Relaxed crystal structures

CdV2O6 (Pbcn), relaxed in r2SCAN+rVV10:
{"group": "Pbcn", "cell": {"a": 14.108, "b": 5.708, "c": 4.882}, "sites": [["Cd", "4c", 0, 0.219, 0.25], ["V", "8d", 0.1667, 0.3122, 0.7263], ["O", "8d", 0.0907, 0.1144, 0.6144], ["O", "8d", 0.1048, 0.4228, 0.0149], ["O", "8d", 0.2462, 0.3505, 0.395]]}

CdNb2O6 (Pbcn), relaxed in r2SCAN+rVV10:
{"group": "Pbcn", "cell": {"a": 14.807, "b": 5.85, "c": 5.122}, "sites": [["Cd", "4c", 0, 0.195, 0.25], ["Nb", "8d", 0.1649, 0.3173, 0.734], ["O", "8d", 0.0862, 0.114, 0.6043], ["O", "8d", 0.1026, 0.4113, 0.0451], ["O", "8d", 0.2444, 0.3691, 0.408]]}

CdTa2O6 (Pbcn), relaxed in r2SCAN+rVV10:
{"group": "Pbcn", "cell": {"a": 14.786, "b": 5.848, "c": 5.13}, "sites": [["Cd", "4c", 0, 0.1891, 0.25], ["Ta", "8d", 0.1652, 0.323, 0.7301], ["O", "8d", 0.0865, 0.1156, 0.6041], ["O", "8d", 0.1033, 0.4103, 0.0467], ["O", "8d", 0.2442, 0.369, 0.4053]]}

HgTa2O6 (Pbcn), relaxed in r2SCAN+rVV10:
{"group": "Pbcn", "cell": {"a": 15.08, "b": 5.889, "c": 5.136}, "sites": [["Hg", "4c", 0, 0.1977, 0.25], ["Ta", "8d", 0.1671, 0.3228, 0.7263], ["O", "8d", 0.0891, 0.1177, 0.6025], ["O", "8d", 0.107, 0.4121, 0.042], ["O", "8d", 0.2445, 0.369, 0.4017]]}
